Relaxed point defects in Al16Sb19 (R3)

Each is one defect in a periodic cell, named by the atoms that it adds and removes. Nearby atoms may have rearranged, and its site needn't be the most stable one. Unless it was free, the lattice is the bulk crystal's, which may come from another functional.

Sb in place of one Al atom (Al31Sb39, charge -2), relaxed in r2SCAN+rVV10:
70
Lattice="-7.5447 4.3559 10.5808 -7.5447 -4.3559 -10.5808 0 -8.7119 10.5808" pbc="T T T"
Sb -8.948 -3.089 -7.02
Sb -8.805 -6.539 -4.446
Sb -5.018 -4.348 -4.434
Sb -8.842 -2.194 -4.327
Al -6.265 -6.547 -3.55
Al -6.278 -2.131 -3.576
Al -10.045 -4.377 -3.419
Sb -6.279 -6.534 -0.888
Sb -6.299 -2.16 -0.911
Sb -10.041 -4.385 -0.777
Al -11.437 -2.195 -0.073
Al -3.749 -2.048 -0.102
Al -7.429 -8.775 0.031
Al -7.502 -4.344 -0.001
Al -7.584 -0.009 0.039
Sb -3.68 -6.527 2.622
Sb -3.858 -2.325 2.582
Sb -11.279 -2.158 2.621
Sb -7.481 -8.791 2.695
Sb -11.345 -6.502 2.678
Sb -7.579 -4.363 2.652
Sb -7.373 -0.066 2.68
Sb -1.091 -1.92 3.278
Sb -13.007 0.04 3.302
Al -4.997 -8.64 3.51
Al -8.756 -6.607 3.467
Al -12.563 -4.299 3.534
Al -8.749 -2.126 3.515
Al -5.076 -4.467 3.557
Sb -4.343 0.38 3.57
Sb -8.799 -6.535 6.143
Sb -4.947 -8.698 6.189
Sb -1.219 -6.597 6.238
Sb -12.586 -4.4 6.196
Sb -5.031 -4.41 6.195
Sb -8.801 -2.193 6.174
Sb -8.772 2.213 6.217
Sb -12.64 -8.716 6.26
Sb -5.022 0.015 6.365
Al -2.486 -4.391 6.993
Al -6.283 -2.222 7.047
Al -10.004 0.023 7.037
Al -10.106 -8.666 7.051
Al -6.302 -6.583 7.085
Al -10.06 -4.367 7.059
Al -2.495 -8.719 7.291
Al -13.829 -6.526 7.28
Al -6.309 2.198 7.292
Sb -2.424 -4.35 9.628
Sb -10.09 -8.723 9.715
Sb -6.286 -6.563 9.737
Sb -10.055 -4.375 9.718
Sb -6.271 -2.195 9.704
Sb -10.051 0.042 9.702
Sb -2.201 -8.701 9.94
Sb -13.987 -6.777 9.902
Sb -6.456 2.445 9.929
Al -3.711 -6.583 10.48
Al -11.441 -6.526 10.516
Al -11.289 -2.153 10.535
Al -7.462 0.074 10.492
Al -7.532 -4.367 10.571
Al -3.75 -2.244 10.586
Sb -3.169 -5.583 12.907
Sb -11.253 -6.495 13.213
Sb -7.573 -4.425 13.229
Sb -7.49 -0.13 13.179
Al -8.731 -6.672 14.131
Al -5.099 -4.314 14.191
Al -8.758 -2.241 14.17

Sb in place of one Al atom (Al31Sb39, charge -4), loosely relaxed in r2SCAN+rVV10:
70
Lattice="-7.5447 4.3559 10.5808 -7.5447 -4.3559 -10.5808 0 -8.7119 10.5808" pbc="T T T"
Sb -8.889 -6.514 -4.357
Sb -5.05 -4.351 -4.369
Sb -8.86 -2.187 -4.356
Al -6.333 -6.514 -3.542
Al -6.322 -2.165 -3.498
Al -10.2 -4.386 -3.376
Sb -6.31 -6.513 -0.872
Sb -6.353 -2.131 -0.842
Sb -10.1 -4.276 -0.736
Al -3.784 -2.056 -0.083
Al -7.469 -8.775 -0.039
Al -11.316 -6.529 0.011
Al -3.772 -6.47 -0.005
Al -7.558 -4.33 0.025
Al -11.474 -2.121 0.039
Al -7.623 0.034 0.135
Sb -0.485 -1.517 1.984
Sb -3.511 -2.887 2.408
Sb -7.45 -8.531 2.647
Sb -11.349 -6.587 2.675
Sb -3.807 -6.587 2.679
Sb -7.727 -4.269 2.677
Sb -11.384 -2.046 2.716
Sb -7.218 0.065 2.752
Sb -8.619 -11.037 3.337
Sb -13.367 0.078 3.347
Al -12.521 -4.339 3.535
Al -8.791 -1.931 3.494
Al -4.927 -8.8 3.56
Al -8.867 -6.472 3.566
Al -5.226 -4.457 3.568
Sb -2.686 -0.769 3.954
Sb -5.032 0.009 6.027
Sb -12.66 -8.718 6.241
Sb -5.014 -8.72 6.227
Sb -8.837 -6.525 6.219
Sb -12.614 -4.376 6.215
Sb -5.068 -4.37 6.216
Sb -8.782 -2.175 6.152
Sb -8.79 2.222 6.197
Sb -1.267 -6.542 6.251
Al -6.247 -2.105 7.038
Al -10.024 0.01 7.015
Al -10.135 -8.692 7.083
Al -6.312 -6.541 7.103
Al -2.541 -4.361 7.109
Al -10.085 -4.305 7.066
Al -6.262 2.077 7.167
Al -2.51 -8.713 7.253
Al -13.855 -6.528 7.265
Sb -10.116 -8.689 9.749
Sb -10.071 -4.316 9.723
Sb -6.277 -2.211 9.683
Sb -10.048 0.046 9.665
Sb -6.318 -6.547 9.757
Sb -2.511 -4.374 9.776
Sb -6.427 2.346 9.788
Sb -2.28 -8.676 9.91
Sb -13.984 -6.778 9.912
Al -11.43 -6.467 10.539
Al -7.46 0.024 10.516
Al -3.774 -6.595 10.628
Al -7.549 -4.341 10.612
Sb -11.243 -6.588 13.2
Sb -7.455 0.056 13.195
Sb -3.956 -6.723 13.292
Sb -7.582 -4.282 13.281
Al -8.727 -6.581 14.097
Al -5.04 -4.425 14.152
Al -8.838 -2.056 14.164

Sb in place of one Al atom (Al31Sb39, charge -6), loosely relaxed in r2SCAN+rVV10:
70
Lattice="-7.5447 4.3559 10.5808 -7.5447 -4.3559 -10.5808 0 -8.7119 10.5808" pbc="T T T"
Sb -6.015 -3.96 -7.212
Sb -8.856 -6.518 -4.431
Sb -5.071 -4.331 -4.394
Sb -8.914 -2.189 -4.266
Al -6.328 -6.518 -3.572
Al -6.386 -2.19 -3.473
Al -10.164 -4.415 -3.358
Sb -6.273 -6.507 -0.899
Sb -6.377 -2.14 -0.828
Sb -10.111 -4.317 -0.713
Al -7.453 -8.755 -0.099
Al -3.817 -2.086 -0.106
Al -3.753 -6.478 0.02
Al -7.563 -4.36 0.038
Al -11.325 -6.56 0.054
Al -11.447 -2.147 0.131
Al -7.62 0.03 0.155
Sb -0.537 -0.859 1.771
Sb -3.478 -2.802 2.4
Sb -7.397 -8.526 2.566
Sb -11.355 -6.633 2.714
Sb -3.702 -6.583 2.704
Sb -7.657 -4.343 2.697
Sb -11.42 -2.026 2.78
Sb -7.22 -0.039 2.766
Sb -8.537 -11.072 3.288
Al -4.918 -8.767 3.531
Al -12.581 -4.343 3.472
Al -8.833 -2.039 3.47
Al -8.85 -6.534 3.556
Al -5.137 -4.439 3.563
Sb -2.724 -0.62 3.869
Sb -5.034 0.002 6.082
Sb -5.072 -8.75 6.189
Sb -8.853 -6.565 6.222
Sb -1.264 -6.575 6.222
Sb -12.602 -4.381 6.173
Sb -5.058 -4.352 6.231
Sb -8.783 -2.201 6.154
Sb -8.775 2.167 6.193
Sb -12.649 -8.756 6.27
Al -10.055 -0.019 7.014
Al -2.547 -8.754 7.135
Al -6.317 -6.545 7.072
Al -10.09 -4.332 7.069
Al -2.498 -4.347 7.069
Al -6.266 -2.096 7.098
Al -10.139 -8.724 7.168
Al -13.839 -6.525 7.218
Al -6.265 2.061 7.242
Sb -6.306 -6.565 9.729
Sb -2.5 -4.373 9.742
Sb -10.064 -4.339 9.739
Sb -10.036 0.034 9.668
Sb -10.129 -8.681 9.816
Sb -2.346 -8.713 9.777
Sb -6.309 -2.176 9.762
Sb -13.993 -6.762 9.856
Sb -6.41 2.337 9.864
Al -3.747 -6.601 10.573
Al -11.455 -6.472 10.575
Al -7.531 -4.368 10.631
Al -7.493 0.06 10.695
Sb -3.974 -6.782 13.196
Sb -11.243 -6.586 13.238
Sb -7.538 -4.407 13.301
Sb -7.583 0.197 13.358
Al -8.692 -6.687 14.099
Al -8.679 -2.1 14.123
Al -4.974 -4.513 14.179

Sb in place of one Al atom (Al31Sb39, charge -1, atomic moments summing to 0.4 μB), relaxed in r2SCAN+rVV10:
70
Lattice="-7.5447 4.3559 10.5808 -7.5447 -4.3559 -10.5808 0 -8.7119 10.5808" pbc="T T T"
Sb -8.904 -3.053 -7.026
Sb -8.803 -6.537 -4.459
Sb -5.004 -4.352 -4.421
Sb -8.847 -2.19 -4.318
Al -6.265 -6.545 -3.556
Al -6.283 -2.148 -3.556
Al -10.05 -4.38 -3.435
Sb -6.268 -6.528 -0.896
Sb -6.292 -2.166 -0.892
Sb -10.042 -4.386 -0.793
Al -7.44 -8.78 -0.054
Al -11.425 -2.196 -0.073
Al -3.734 -2.058 -0.11
Al -7.507 -4.349 -0.005
Al -7.551 0.008 0.031
Sb -7.597 -8.762 2.615
Sb -3.75 -6.596 2.629
Sb -7.555 -4.349 2.649
Sb -3.822 -2.352 2.574
Sb -11.252 -2.183 2.623
Sb -11.358 -6.473 2.671
Sb -7.395 -0.014 2.69
Sb -1.067 -1.917 3.267
Sb -12.96 0.014 3.316
Al -5.075 -8.732 3.525
Al -8.793 -6.554 3.489
Al -8.721 -2.126 3.539
Sb -4.41 0.332 3.535
Al -5.061 -4.482 3.56
Al -12.59 -4.294 3.551
Sb -4.97 -8.714 6.196
Sb -1.228 -6.601 6.234
Sb -8.79 -6.531 6.159
Sb -12.59 -4.401 6.207
Sb -5.034 -4.405 6.191
Sb -8.798 -2.192 6.187
Sb -8.777 2.218 6.238
Sb -12.628 -8.711 6.281
Sb -5.033 0.028 6.339
Al -2.49 -4.389 6.966
Al -6.28 -2.217 7.044
Al -10.095 -8.659 7.07
Al -6.289 -6.577 7.095
Al -10.062 -4.365 7.062
Al -9.999 0.021 7.054
Al -2.506 -8.714 7.29
Al -13.839 -6.527 7.279
Al -6.311 2.208 7.295
Sb -2.431 -4.33 9.596
Sb -10.069 -8.725 9.734
Sb -10.045 -4.381 9.72
Sb -6.265 -2.186 9.699
Sb -10.042 0.028 9.717
Sb -6.244 -6.546 9.755
Sb -2.181 -8.712 9.938
Sb -13.989 -6.794 9.901
Sb -6.443 2.445 9.933
Al -3.654 -6.574 10.461
Al -11.437 -6.528 10.501
Al -11.286 -2.167 10.541
Al -7.455 0.076 10.493
Al -7.52 -4.36 10.568
Al -3.751 -2.235 10.58
Sb -3.18 -5.615 12.945
Sb -11.25 -6.514 13.2
Sb -7.547 -4.404 13.229
Sb -7.518 -0.145 13.177
Al -8.734 -6.609 14.161
Al -5.081 -4.266 14.225
Al -8.807 -2.255 14.168

Sb in place of one Al atom (Al31Sb39, charge -3, atomic moments summing to 0.4 μB), loosely relaxed in r2SCAN+rVV10:
70
Lattice="-7.5447 4.3559 10.5808 -7.5447 -4.3559 -10.5808 0 -8.7119 10.5808" pbc="T T T"
Sb -5.068 -4.341 -4.387
Sb -8.892 -2.179 -4.378
Sb -8.926 -6.526 -4.341
Al -6.367 -6.519 -3.564
Al -6.359 -2.135 -3.547
Al -10.202 -4.385 -3.344
Sb -6.315 -6.509 -0.893
Sb -6.381 -2.127 -0.891
Sb -10.094 -4.288 -0.712
Al -3.807 -2.023 -0.191
Al -7.473 -8.768 -0.048
Al -3.781 -6.483 -0.031
Al -7.545 -4.328 0.021
Al -11.486 -2.131 0.004
Al -7.627 0.039 0.12
Sb -0.606 -1.638 2.164
Sb -3.564 -2.703 2.351
Sb -7.463 -8.521 2.634
Sb -3.771 -6.604 2.649
Sb -11.328 -6.598 2.681
Sb -7.614 -4.273 2.676
Sb -11.281 -2.153 2.681
Sb -7.191 0.071 2.737
Sb -8.646 -11.024 3.32
Sb -13.122 -0.026 3.335
Al -8.706 -1.951 3.505
Al -4.96 -8.776 3.566
Al -8.838 -6.445 3.563
Al -5.098 -4.471 3.559
Al -12.525 -4.377 3.555
Sb -2.788 -0.685 4.052
Sb -5.065 0.056 6.109
Sb -5.019 -8.701 6.223
Sb -8.839 -6.516 6.213
Sb -12.623 -4.371 6.223
Sb -5.053 -4.356 6.204
Sb -8.788 -2.171 6.158
Sb -8.794 2.229 6.205
Sb -12.669 -8.704 6.256
Sb -1.275 -6.535 6.252
Al -6.252 -2.108 7.034
Al -10.028 0.021 7.008
Al -10.142 -8.678 7.078
Al -6.317 -6.522 7.089
Al -2.55 -4.37 7.14
Al -10.089 -4.308 7.065
Al -2.517 -8.702 7.235
Al -6.287 2.129 7.239
Al -13.869 -6.52 7.269
Sb -10.122 -8.692 9.744
Sb -6.319 -6.544 9.741
Sb -10.073 -4.33 9.721
Sb -6.276 -2.217 9.674
Sb -10.067 0.044 9.664
Sb -2.52 -4.385 9.799
Sb -2.265 -8.673 9.877
Sb -14.006 -6.778 9.915
Sb -6.474 2.385 9.87
Al -11.451 -6.479 10.521
Al -7.465 0.017 10.501
Al -3.778 -6.616 10.614
Al -7.549 -4.344 10.604
Al -3.777 -2.183 10.599
Sb -11.239 -6.558 13.199
Sb -7.45 -0.029 13.186
Sb -3.946 -6.717 13.289
Sb -7.57 -4.309 13.27
Al -8.711 -6.598 14.112
Al -5.043 -4.423 14.173
Al -8.824 -2.109 14.175

Sb in place of one Al atom (Al31Sb39, charge -5, atomic moments summing to 0.4 μB), loosely relaxed in r2SCAN+rVV10:
70
Lattice="-7.5447 4.3559 10.5808 -7.5447 -4.3559 -10.5808 0 -8.7119 10.5808" pbc="T T T"
Sb -5.955 -4.133 -7.268
Sb -8.843 -6.52 -4.454
Sb -5.044 -4.347 -4.394
Sb -8.864 -2.192 -4.313
Al -6.323 -6.513 -3.552
Al -6.332 -2.192 -3.482
Al -10.158 -4.425 -3.398
Sb -6.284 -6.514 -0.879
Sb -6.386 -2.149 -0.833
Sb -10.108 -4.31 -0.747
Al -7.453 -8.763 -0.054
Al -3.834 -2.111 -0.083
Al -3.761 -6.479 0.026
Al -7.573 -4.362 0.037
Al -11.446 -2.144 0.084
Al -7.624 0.026 0.152
Sb -0.573 -1.061 1.671
Sb -3.509 -2.832 2.42
Sb -7.415 -8.516 2.623
Sb -11.37 -6.603 2.698
Sb -3.726 -6.575 2.711
Sb -7.695 -4.315 2.692
Sb -11.411 -2.034 2.743
Sb -7.225 0.01 2.765
Sb -8.506 -11.072 3.325
Al -12.589 -4.334 3.495
Al -8.819 -1.989 3.484
Al -4.915 -8.764 3.565
Al -8.875 -6.501 3.567
Al -5.184 -4.449 3.58
Sb -2.735 -0.634 3.852
Sb -5.025 -0.008 6.053
Sb -5.017 -8.739 6.235
Sb -1.252 -6.558 6.238
Sb -8.832 -6.548 6.226
Sb -12.598 -4.374 6.191
Sb -5.056 -4.357 6.24
Sb -8.779 -2.195 6.156
Sb -8.78 2.171 6.204
Sb -12.65 -8.739 6.266
Al -10.044 -0.022 7.034
Al -10.125 -8.714 7.117
Al -6.3 -6.545 7.095
Al -10.083 -4.325 7.072
Al -2.497 -4.337 7.073
Al -6.259 -2.099 7.088
Al -2.486 -8.74 7.192
Al -13.837 -6.516 7.239
Al -6.255 2.056 7.189
Sb -2.494 -4.36 9.749
Sb -10.074 -4.335 9.739
Sb -6.307 -2.192 9.746
Sb -10.039 0.031 9.682
Sb -10.122 -8.692 9.777
Sb -6.314 -6.56 9.75
Sb -6.4 2.298 9.806
Sb -2.37 -8.706 9.863
Sb -13.994 -6.769 9.878
Al -3.765 -6.564 10.605
Al -11.452 -6.481 10.554
Al -7.547 -4.363 10.631
Al -3.783 -2.191 10.617
Al -7.487 0.036 10.661
Sb -3.915 -6.713 13.241
Sb -11.285 -6.595 13.225
Sb -7.577 -4.37 13.299
Sb -7.571 0.209 13.324
Al -8.738 -6.657 14.106
Al -8.716 -2.068 14.141
Al -5.021 -4.465 14.177
